Relaxed structures: F-43m BAs(110) on P42/mnm SnO2(110)

4 cells of BAs(110) on 3 of SnO2(110), with [1-10] along [1-10]; the film is strained by +0.6% and −0.6% in the plane and +0.1% along its normal. The learned potential PET-MAD placed the film on the substrate, for up to three pairs of terminations. DFT then relaxed up to 6 Å on each side of the interface, with the rest of the substrate held and the rest of the film rigid, and the same atoms of each slab alone.

The interface (56 As, 56 B, 72 O and 36 Sn atoms), relaxed in r2SCAN+rVV10:
220
Lattice="0 6.7203 0 -9.6145 0 0 0 0 57.6" pbc="T T F"
O -6.411 0 7.298
O -3.206 0 7.298
O -0.001 0 7.298
O -8.012 2.111 8.472
O -4.807 2.111 8.472
O -1.602 2.111 8.472
O -8.013 4.6 8.469
O -4.808 4.6 8.469
O -1.603 4.6 8.469
Sn -8.012 6.716 8.464
Sn -4.808 6.716 8.464
Sn -1.603 6.716 8.464
Sn -6.411 3.356 8.734
Sn -3.206 3.356 8.734
Sn -0.001 3.356 8.734
O -9.613 6.716 9.911
O -6.408 6.716 9.911
O -3.203 6.716 9.911
O -6.41 3.359 10.727
O -3.205 3.359 10.727
O -0.001 3.359 10.727
O -8.012 1.313 12.005
O -4.807 1.313 12.005
O -1.602 1.313 12.005
Sn -8.012 3.358 12.047
Sn -4.808 3.358 12.047
Sn -1.603 3.358 12.047
O -8.012 5.403 12.006
O -4.807 5.403 12.006
O -1.603 5.403 12.006
Sn -6.41 6.718 11.958
Sn -3.205 6.718 11.958
Sn 0 6.718 11.958
O -6.41 3.36 13.304
O -3.205 3.36 13.304
O 0 3.36 13.304
O -6.41 0 14.052
O -3.205 0 14.052
O 0 0 14.052
Sn -8.012 0 15.358
Sn -4.807 0 15.358
Sn -1.602 0 15.358
O -8.012 2.054 15.358
O -4.807 2.054 15.358
O -1.602 2.054 15.358
Sn -6.41 3.36 15.358
Sn -3.205 3.36 15.358
Sn 0 3.36 15.358
O -8.012 4.666 15.358
O -4.807 4.666 15.358
O -1.602 4.666 15.358
O -6.41 0 16.664
O -3.205 0 16.664
O 0 0 16.664
O -6.41 3.36 17.412
O -3.205 3.36 17.412
O 0 3.36 17.412
Sn -6.41 0 18.718
Sn -3.205 0 18.718
Sn 0 0 18.718
O -8.012 1.306 18.718
O -4.807 1.306 18.718
O -1.602 1.306 18.718
Sn -8.012 3.36 18.718
Sn -4.807 3.36 18.718
Sn -1.602 3.36 18.718
O -8.012 5.414 18.718
O -4.807 5.414 18.718
O -1.602 5.414 18.718
O -6.41 3.36 20.024
O -3.205 3.36 20.024
O 0 3.36 20.024
O -6.41 0 20.772
O -3.205 0 20.772
O 0 0 20.772
Sn -3.197 3.354 22.043
Sn -1.591 6.708 22.045
O -8.012 2.046 22.101
O -4.801 2.048 22.118
O -1.599 2.049 22.091
Sn -9.608 3.341 22.084
Sn -6.414 3.35 22.069
O -8.021 4.644 22.076
O -4.807 4.64 22.069
O -1.583 4.642 22.089
Sn -7.996 6.701 22.127
Sn -4.819 6.702 22.102
O -3.168 6.606 23.345
O -6.391 6.681 23.417
O -0.025 6.714 23.371
O -6.442 3.419 24.142
O -3.179 3.364 24.097
O 0 3.356 24.214
O -4.747 1.244 25.22
O -8.059 5.446 25.192
O -1.628 1.267 25.258
O -7.957 1.369 25.281
Sn -4.82 3.273 25.299
O -4.758 5.328 25.347
Sn -9.556 0.093 25.423
Sn -1.632 3.337 25.381
Sn -3.193 6.656 25.367
Sn -7.995 3.407 25.491
Sn -6.367 6.637 25.595
O -1.517 5.401 25.668
O -3.346 3.597 26.674
O -6.147 2.757 26.773
O -0.743 2.827 27.13
As -2.921 0.762 28.02
B -6.749 2.559 28.031
B -6.781 5.986 27.953
As -8.091 0.811 28.116
As -7.906 4.221 28.126
B -1.555 2.46 28.193
As -2.901 4.007 28.368
B -1.99 5.809 28.496
B -4.235 0.757 29.731
As -5.491 2.412 29.724
As -5.499 5.848 29.657
B -9.045 4.14 29.846
B -4.352 4.123 29.781
B -9.038 0.768 29.911
As -0.568 2.43 29.947
As -0.595 5.809 29.911
As -7.818 0.753 31.528
As -3.069 0.771 31.47
B -6.633 2.434 31.475
B -1.866 2.452 31.518
As -7.812 4.134 31.493
As -3.085 4.128 31.489
B -6.613 5.812 31.459
B -1.888 5.807 31.531
B -9.053 0.766 33.181
B -4.246 0.766 33.181
As -5.45 2.446 33.181
As -0.643 2.446 33.181
B -9.053 4.126 33.181
B -4.246 4.126 33.181
As -5.45 5.806 33.181
As -0.643 5.806 33.181
As -7.854 0.766 34.872
As -3.047 0.766 34.872
B -6.65 2.446 34.872
B -1.842 2.446 34.872
As -7.854 4.127 34.872
As -3.047 4.127 34.872
B -6.65 5.806 34.872
B -1.842 5.806 34.872
B -9.053 0.766 36.563
B -4.246 0.766 36.563
As -5.45 2.446 36.563
As -0.643 2.446 36.563
B -9.053 4.126 36.563
B -4.246 4.126 36.563
As -5.45 5.806 36.563
As -0.643 5.806 36.563
As -7.854 0.766 38.254
As -3.047 0.766 38.254
B -6.65 2.446 38.255
B -1.842 2.446 38.255
As -7.854 4.127 38.254
As -3.047 4.127 38.254
B -6.65 5.806 38.255
B -1.842 5.806 38.255
B -9.053 0.766 39.946
B -4.246 0.766 39.946
As -5.45 2.446 39.945
As -0.643 2.446 39.945
B -9.053 4.126 39.946
B -4.246 4.126 39.946
As -5.45 5.806 39.945
As -0.643 5.806 39.945
As -7.854 0.766 41.636
As -3.047 0.766 41.636
B -6.65 2.446 41.637
B -1.842 2.446 41.637
As -7.854 4.127 41.636
As -3.047 4.127 41.636
B -6.65 5.806 41.637
B -1.842 5.806 41.637
B -9.053 0.766 43.328
B -4.246 0.766 43.328
As -5.45 2.446 43.327
As -0.643 2.446 43.327
B -9.053 4.126 43.328
B -4.246 4.126 43.328
As -5.45 5.806 43.327
As -0.643 5.806 43.327
As -7.854 0.766 45.018
As -3.047 0.766 45.018
B -6.65 2.446 45.019
B -1.842 2.446 45.019
As -7.854 4.127 45.018
As -3.047 4.127 45.018
B -6.65 5.806 45.019
B -1.842 5.806 45.019
B -9.059 0.766 46.692
B -4.252 0.766 46.692
As -5.455 2.447 46.706
As -0.648 2.447 46.706
B -9.059 4.126 46.692
B -4.252 4.126 46.692
As -5.455 5.808 46.706
As -0.648 5.808 46.706
As -7.83 0.766 48.394
As -3.023 0.766 48.394
B -6.653 2.445 48.406
B -1.845 2.445 48.406
As -7.83 4.126 48.394
As -3.023 4.126 48.394
B -6.653 5.805 48.406
B -1.845 5.805 48.406
B -9.328 0.766 49.703
B -4.521 0.766 49.703
B -9.328 4.126 49.703
B -4.521 4.126 49.703
As -5.526 2.445 50.231
As -0.719 2.445 50.231
As -5.526 5.806 50.231
As -0.719 5.806 50.231

The strained slab of F-43m BAs(110) alone (56 As and 56 B atoms), relaxed in r2SCAN+rVV10:
112
Lattice="0 6.7203 0 -9.6145 0 0 0 0 35.84" pbc="T T F"
As -7.859 0.659 6.779
As -3.052 0.659 6.779
As -7.86 4.019 6.779
As -3.052 4.019 6.779
B -6.856 2.339 7.317
B -2.048 2.34 7.317
B -6.855 5.699 7.316
B -2.047 5.699 7.316
B -8.975 0.659 8.617
B -4.167 0.66 8.617
As -5.347 2.339 8.625
As -0.539 2.34 8.625
B -8.975 4.02 8.617
B -4.168 4.019 8.617
As -5.346 5.699 8.624
As -0.539 5.7 8.625
As -7.777 0.66 10.306
As -2.969 0.66 10.307
B -6.578 2.34 10.326
B -1.771 2.34 10.326
As -7.777 4.02 10.306
As -2.969 4.02 10.306
B -6.578 5.7 10.326
B -1.771 5.7 10.326
B -8.972 0.66 12.002
B -4.164 0.66 12.002
As -5.369 2.341 12.001
As -0.561 2.341 12.001
B -8.972 4.02 12.002
B -4.164 4.02 12.002
As -5.369 5.701 12.001
As -0.561 5.701 12.001
As -7.772 0.661 13.692
As -2.965 0.661 13.692
B -6.568 2.34 13.693
B -1.761 2.34 13.693
As -7.772 4.021 13.692
As -2.965 4.021 13.692
B -6.568 5.7 13.693
B -1.761 5.7 13.693
B -8.972 0.66 15.384
B -4.164 0.66 15.384
As -5.369 2.341 15.384
As -0.561 2.341 15.384
B -8.972 4.02 15.384
B -4.164 4.02 15.384
As -5.369 5.701 15.384
As -0.561 5.701 15.384
As -7.772 0.661 17.075
As -2.965 0.661 17.075
B -6.568 2.34 17.075
B -1.761 2.34 17.075
As -7.772 4.021 17.075
As -2.965 4.021 17.075
B -6.568 5.7 17.075
B -1.761 5.7 17.075
B -8.972 0.66 18.766
B -4.164 0.66 18.766
As -5.369 2.341 18.766
As -0.561 2.341 18.766
B -8.972 4.02 18.766
B -4.164 4.02 18.766
As -5.369 5.701 18.766
As -0.561 5.701 18.766
As -7.772 0.661 20.457
As -2.965 0.661 20.457
B -6.568 2.34 20.457
B -1.761 2.34 20.457
As -7.772 4.021 20.457
As -2.965 4.021 20.457
B -6.568 5.7 20.457
B -1.761 5.7 20.457
B -8.972 0.66 22.148
B -4.164 0.66 22.148
As -5.369 2.341 22.148
As -0.561 2.341 22.148
B -8.972 4.02 22.148
B -4.164 4.02 22.148
As -5.369 5.701 22.148
As -0.561 5.701 22.148
As -7.772 0.661 23.839
As -2.965 0.661 23.839
B -6.568 2.34 23.839
B -1.761 2.34 23.839
As -7.772 4.021 23.839
As -2.965 4.021 23.839
B -6.568 5.7 23.839
B -1.761 5.7 23.839
B -8.978 0.66 25.512
B -4.17 0.66 25.512
As -5.373 2.342 25.526
As -0.566 2.342 25.526
B -8.978 4.02 25.512
B -4.17 4.02 25.512
As -5.373 5.702 25.526
As -0.566 5.702 25.526
As -7.748 0.66 27.215
As -2.941 0.66 27.215
B -6.571 2.339 27.226
B -1.764 2.339 27.226
As -7.748 4.021 27.215
As -2.941 4.021 27.215
B -6.571 5.699 27.226
B -1.764 5.699 27.226
B -9.246 0.661 28.524
B -4.439 0.661 28.524
B -9.246 4.021 28.524
B -4.439 4.021 28.524
As -5.444 2.34 29.052
As -0.637 2.34 29.052
As -5.444 5.7 29.052
As -0.637 5.7 29.052
